Relaxed structures from a DFT study of Se on Pt's site at the coherent twin boundary on (111) in Pt (Fm-3m)

They can include metastable forms and reference structures, such as a clean host or a free molecule. Learned potentials proposed many of the starting structures, and made any amorphous part.

A guest at one site (Pt191Se), relaxed in r2SCAN:
192
Lattice="8.3613 -4.8274 0 0 9.6548 0 0 0 36.4897" pbc="T T T"
Se 3.072 1.446 1.923
Pt 5.565 -3.205 2.245
Pt 4.192 -0.826 2.25
Pt 6.984 -0.813 2.25
Pt 5.6 1.612 2.25
Pt 8.347 1.613 2.245
Pt 6.962 4.035 2.245
Pt 2.775 6.438 2.245
Pt 0.005 1.613 2.253
Pt 1.395 4.019 2.253
Pt 4.169 4.044 2.257
Pt 1.37 8.852 2.257
Pt 6.964 -4.013 4.518
Pt 2.769 -1.594 4.522
Pt 5.569 -1.602 4.531
Pt 1.389 0.816 4.515
Pt 4.164 0.815 4.544
Pt 6.96 0.808 4.531
Pt 0.009 3.215 4.515
Pt 2.777 3.219 4.515
Pt 5.553 3.229 4.522
Pt 8.347 3.228 4.526
Pt 1.384 5.633 4.518
Pt 4.166 5.642 4.526
Pt 4.171 -2.399 6.794
Pt 6.966 -2.411 6.792
Pt 2.773 0.006 6.791
Pt 5.58 -0.002 6.811
Pt 8.359 0.002 6.792
Pt 1.39 2.417 6.783
Pt 4.17 2.425 6.791
Pt 6.952 2.417 6.794
Pt 5.561 4.84 6.793
Pt 8.337 4.824 6.807
Pt 2.779 4.852 6.807
Pt 1.378 7.248 6.793
Pt 5.568 -3.215 9.095
Pt 8.357 -3.215 9.091
Pt 1.389 -0.796 9.094
Pt 4.178 -0.798 9.096
Pt 6.969 -0.804 9.103
Pt 2.782 1.614 9.09
Pt 5.569 1.61 9.096
Pt 8.357 1.615 9.095
Pt 1.39 4.028 9.091
Pt 4.173 4.025 9.094
Pt 6.958 4.024 9.101
Pt 2.782 6.446 9.101
Pt 8.358 -4.823 11.395
Pt 4.177 -2.41 11.395
Pt 6.964 -2.411 11.395
Pt 2.783 0.005 11.393
Pt 5.57 0.004 11.397
Pt 8.358 0.004 11.395
Pt 1.388 2.418 11.391
Pt 4.176 2.417 11.393
Pt 6.963 2.417 11.395
Pt 2.782 4.83 11.395
Pt 5.569 4.83 11.394
Pt 1.39 7.247 11.394
Pt 6.965 -4.019 13.662
Pt 2.784 -1.606 13.663
Pt 5.57 -1.606 13.664
Pt 8.358 -1.606 13.663
Pt 1.391 0.808 13.662
Pt 4.177 0.808 13.663
Pt 6.964 0.809 13.664
Pt 2.784 3.221 13.662
Pt 5.571 3.222 13.663
Pt 8.359 3.221 13.663
Pt 1.39 5.635 13.662
Pt 4.178 5.634 13.663
Pt 5.572 -3.216 15.935
Pt 8.359 -3.216 15.935
Pt 1.392 -0.802 15.935
Pt 4.178 -0.802 15.935
Pt 6.966 -0.802 15.935
Pt 2.785 1.612 15.934
Pt 5.572 1.612 15.935
Pt 8.359 1.612 15.935
Pt 1.391 4.025 15.935
Pt 4.179 4.025 15.935
Pt 6.966 4.026 15.935
Pt 2.785 6.439 15.935
Pt 8.36 -4.826 18.208
Pt 4.18 -2.411 18.209
Pt 6.967 -2.412 18.209
Pt 2.786 0.002 18.208
Pt 5.573 0.002 18.208
Pt 1.393 2.416 18.208
Pt 4.18 2.416 18.208
Pt 6.967 2.415 18.209
Pt -0.001 4.829 18.209
Pt 2.786 4.829 18.208
Pt 5.573 4.829 18.209
Pt 1.393 7.243 18.209
Pt 6.968 -4.022 20.482
Pt 2.787 -1.607 20.483
Pt 5.574 -1.608 20.482
Pt 1.394 0.806 20.482
Pt 4.181 0.806 20.483
Pt 6.968 0.806 20.482
Pt 0.001 3.219 20.483
Pt 2.787 3.22 20.482
Pt 5.574 3.22 20.483
Pt 1.394 5.633 20.482
Pt 4.181 5.633 20.482
Pt 0 8.047 20.482
Pt 5.576 -3.218 22.754
Pt 1.395 -0.804 22.754
Pt 4.182 -0.804 22.755
Pt 6.969 -0.804 22.754
Pt 0.002 1.61 22.755
Pt 2.788 1.61 22.755
Pt 5.575 1.61 22.755
Pt 1.395 4.023 22.755
Pt 4.182 4.023 22.754
Pt 6.969 4.024 22.754
Pt 0.001 6.437 22.754
Pt 2.789 6.437 22.754
Pt 4.183 -2.414 25.023
Pt 6.971 -2.414 25.023
Pt 0.002 0 25.023
Pt 2.79 0 25.024
Pt 5.577 0 25.023
Pt 1.396 2.414 25.024
Pt 4.183 2.414 25.024
Pt 6.97 2.413 25.023
Pt 0.003 4.827 25.023
Pt 2.79 4.828 25.023
Pt 5.577 4.827 25.023
Pt 1.396 7.241 25.023
Pt 6.971 -4.023 27.322
Pt 2.792 -1.611 27.323
Pt 5.578 -1.611 27.322
Pt 1.397 0.803 27.321
Pt 4.187 0.802 27.322
Pt 6.972 0.804 27.322
Pt 0.003 3.218 27.323
Pt 2.792 3.218 27.321
Pt 5.58 3.218 27.323
Pt 1.397 5.631 27.322
Pt 4.185 5.631 27.322
Pt 0.005 8.044 27.322
Pt 6.972 -2.415 29.623
Pt 0.01 0.002 29.618
Pt 2.792 -0.002 29.619
Pt 5.576 0 29.62
Pt 1.397 2.413 29.621
Pt 4.186 2.413 29.619
Pt 6.974 2.415 29.622
Pt 0.004 4.827 29.623
Pt 2.792 4.819 29.618
Pt 5.581 4.826 29.623
Pt 1.399 7.238 29.623
Pt 4.185 7.237 29.622
Pt 1.404 -0.808 31.893
Pt 4.18 -0.812 31.886
Pt 6.96 -0.799 31.886
Pt 0.002 1.614 31.893
Pt 2.79 1.609 31.886
Pt 5.582 1.616 31.886
Pt 1.392 4.021 31.893
Pt 4.19 4.018 31.893
Pt 6.986 4.03 31.885
Pt 0.005 6.438 31.894
Pt 2.791 6.419 31.885
Pt 5.577 6.434 31.894
Pt 4.192 0.8 34.144
Pt 6.969 -4.024 34.171
Pt 5.577 -1.616 34.165
Pt 8.353 -1.603 34.161
Pt 1.392 0.811 34.163
Pt 6.977 0.808 34.165
Pt 2.782 3.219 34.163
Pt 5.587 3.221 34.162
Pt 1.397 5.633 34.171
Pt 4.179 5.622 34.169
Pt 2.792 8.035 34.162
Pt 0.009 8.054 34.169
Pt 2.791 -0.032 36.407
Pt 5.602 -0.015 36.434
Pt 4.212 2.428 36.407
Pt 6.985 2.421 36.444
Pt 4.184 7.224 36.444
Pt 6.974 -2.418 36.455
Pt 0.002 0.011 36.462
Pt 1.38 2.423 36.46
Pt 0.008 4.826 36.455
Pt 2.78 4.822 36.462
Pt 5.576 4.834 36.455
Pt 1.39 7.238 36.455

A guest at one site (Pt191Se), relaxed in r2SCAN:
192
Lattice="8.3613 -4.8274 0 0 9.6548 0 0 0 36.4897" pbc="T T T"
Se 8.064 -4.655 0.262
Pt 1.41 -0.813 2.231
Pt 4.176 -0.798 2.238
Pt 6.966 -0.786 2.248
Pt 2.786 1.6 2.229
Pt 5.575 1.606 2.236
Pt 1.398 4.026 2.236
Pt 4.165 4.017 2.248
Pt 0.009 6.444 2.229
Pt 2.781 6.439 2.238
Pt 5.548 -3.201 2.259
Pt 8.359 -3.188 2.281
Pt 6.941 4.011 2.282
Pt 6.96 -4.017 4.546
Pt 2.799 -1.614 4.529
Pt 5.575 -1.6 4.525
Pt 8.359 -1.599 4.526
Pt 1.398 0.799 4.525
Pt 4.182 0.808 4.518
Pt 6.972 0.816 4.52
Pt 2.781 3.211 4.52
Pt 5.565 3.217 4.527
Pt 1.393 5.631 4.518
Pt 4.174 5.629 4.525
Pt 0.009 8.046 4.526
Pt 4.191 -2.418 6.8
Pt 6.971 -2.405 6.8
Pt 0.001 0.001 6.8
Pt 2.788 -0.003 6.794
Pt 5.574 0.005 6.792
Pt 8.36 0.017 6.8
Pt 1.386 2.419 6.793
Pt 4.166 2.409 6.801
Pt 6.961 2.42 6.793
Pt 2.784 4.828 6.792
Pt 5.57 4.822 6.8
Pt 1.398 7.244 6.794
Pt 5.572 -3.215 9.096
Pt 8.358 -3.214 9.098
Pt 1.39 -0.801 9.097
Pt 4.177 -0.801 9.094
Pt 6.965 -0.799 9.094
Pt 2.779 1.61 9.098
Pt 5.569 1.612 9.093
Pt 8.358 1.618 9.098
Pt 1.39 4.028 9.093
Pt 4.176 4.025 9.094
Pt 6.964 4.026 9.098
Pt 2.784 6.44 9.094
Pt 8.36 -4.824 11.396
Pt 4.177 -2.41 11.394
Pt 6.964 -2.411 11.394
Pt 2.786 0.004 11.395
Pt 5.572 0.004 11.393
Pt 8.359 0.001 11.394
Pt 1.392 2.417 11.395
Pt 4.181 2.418 11.394
Pt 6.966 2.416 11.395
Pt 2.785 4.83 11.393
Pt 5.572 4.832 11.394
Pt 1.391 7.243 11.395
Pt 6.967 -4.02 13.664
Pt 2.786 -1.606 13.662
Pt 5.573 -1.606 13.662
Pt 1.393 0.807 13.664
Pt 4.181 0.808 13.663
Pt 6.967 0.807 13.663
Pt -0.001 3.22 13.662
Pt 2.787 3.221 13.663
Pt 5.575 3.221 13.662
Pt 1.393 5.634 13.663
Pt 4.179 5.635 13.662
Pt 0 8.048 13.664
Pt 5.574 -3.216 15.935
Pt 1.394 -0.802 15.936
Pt 4.181 -0.802 15.934
Pt 6.968 -0.802 15.934
Pt 0 1.612 15.935
Pt 2.787 1.612 15.935
Pt 5.574 1.611 15.935
Pt 1.394 4.025 15.935
Pt 4.181 4.026 15.934
Pt 6.968 4.025 15.935
Pt 0 6.439 15.935
Pt 2.787 6.439 15.934
Pt 4.181 -2.412 18.208
Pt 6.968 -2.412 18.209
Pt 0.001 0.002 18.21
Pt 2.788 0.002 18.209
Pt 5.575 0.002 18.209
Pt 1.394 2.416 18.209
Pt 4.182 2.416 18.208
Pt 6.969 2.416 18.209
Pt 0.001 4.829 18.208
Pt 2.788 4.829 18.209
Pt 5.575 4.83 18.209
Pt 1.394 7.243 18.209
Pt 6.969 -4.021 20.483
Pt 2.788 -1.607 20.482
Pt 5.575 -1.607 20.482
Pt 1.395 0.807 20.483
Pt 4.182 0.807 20.482
Pt 6.969 0.807 20.482
Pt 0.001 3.22 20.483
Pt 2.788 3.22 20.482
Pt 5.576 3.22 20.483
Pt 1.395 5.634 20.482
Pt 4.182 5.634 20.482
Pt 0.001 8.047 20.483
Pt 5.576 -3.216 22.754
Pt 1.396 -0.803 22.756
Pt 4.182 -0.803 22.754
Pt 6.97 -0.803 22.754
Pt 0.002 1.611 22.756
Pt 2.789 1.611 22.755
Pt 5.576 1.611 22.754
Pt 1.396 4.025 22.754
Pt 4.183 4.025 22.754
Pt 6.97 4.025 22.756
Pt 0.002 6.439 22.754
Pt 2.789 6.438 22.754
Pt 4.185 -2.413 25.022
Pt 6.972 -2.412 25.024
Pt 0.003 0.002 25.024
Pt 2.789 0.001 25.024
Pt 5.577 0.002 25.022
Pt 1.395 2.415 25.024
Pt 4.182 2.415 25.022
Pt 6.97 2.417 25.024
Pt 0.002 4.831 25.022
Pt 2.789 4.829 25.022
Pt 5.577 4.828 25.024
Pt 1.397 7.244 25.024
Pt 6.971 -4.021 27.322
Pt 2.793 -1.609 27.324
Pt 5.579 -1.607 27.32
Pt 1.396 0.806 27.323
Pt 4.183 0.805 27.321
Pt 6.97 0.809 27.321
Pt 0.003 3.224 27.325
Pt 2.787 3.219 27.321
Pt 5.573 3.218 27.325
Pt 1.398 5.635 27.321
Pt 4.184 5.632 27.32
Pt 0.004 8.048 27.323
Pt 4.179 -2.41 29.616
Pt 6.973 -2.418 29.621
Pt 0.007 -0.001 29.625
Pt 2.792 0.002 29.624
Pt 5.581 -0.003 29.621
Pt 1.403 2.41 29.622
Pt 4.196 2.417 29.617
Pt 6.978 2.412 29.622
Pt 0.007 4.817 29.617
Pt 2.795 4.827 29.621
Pt 5.583 4.83 29.621
Pt 1.397 7.24 29.624
Pt 5.569 -3.213 31.877
Pt 1.398 -0.805 31.902
Pt 4.183 -0.804 31.894
Pt 6.978 -0.817 31.893
Pt 0.015 1.606 31.894
Pt 2.814 1.616 31.878
Pt 5.59 1.6 31.893
Pt 1.411 4.018 31.893
Pt 4.198 4.024 31.893
Pt 6.98 4.015 31.894
Pt 0.009 6.414 31.878
Pt 2.789 6.438 31.894
Pt 6.985 -4.031 34.146
Pt 2.779 -1.602 34.175
Pt 5.58 -1.613 34.16
Pt 1.4 0.797 34.172
Pt 4.186 0.798 34.172
Pt 6.983 0.797 34.164
Pt 0.019 3.206 34.168
Pt 2.803 3.212 34.164
Pt 5.596 3.211 34.168
Pt 1.403 5.634 34.171
Pt 4.188 5.632 34.16
Pt 0.011 8.046 34.172
Pt 4.163 -2.402 36.443
Pt 6.955 -2.386 36.443
Pt 2.782 -0.001 36.438
Pt 5.584 -0.009 36.446
Pt 1.418 2.414 36.434
Pt 4.187 2.404 36.446
Pt 6.981 2.395 36.434
Pt 0.012 4.83 36.446
Pt 2.802 4.826 36.446
Pt 5.546 4.827 36.443
Pt 1.393 7.249 36.438
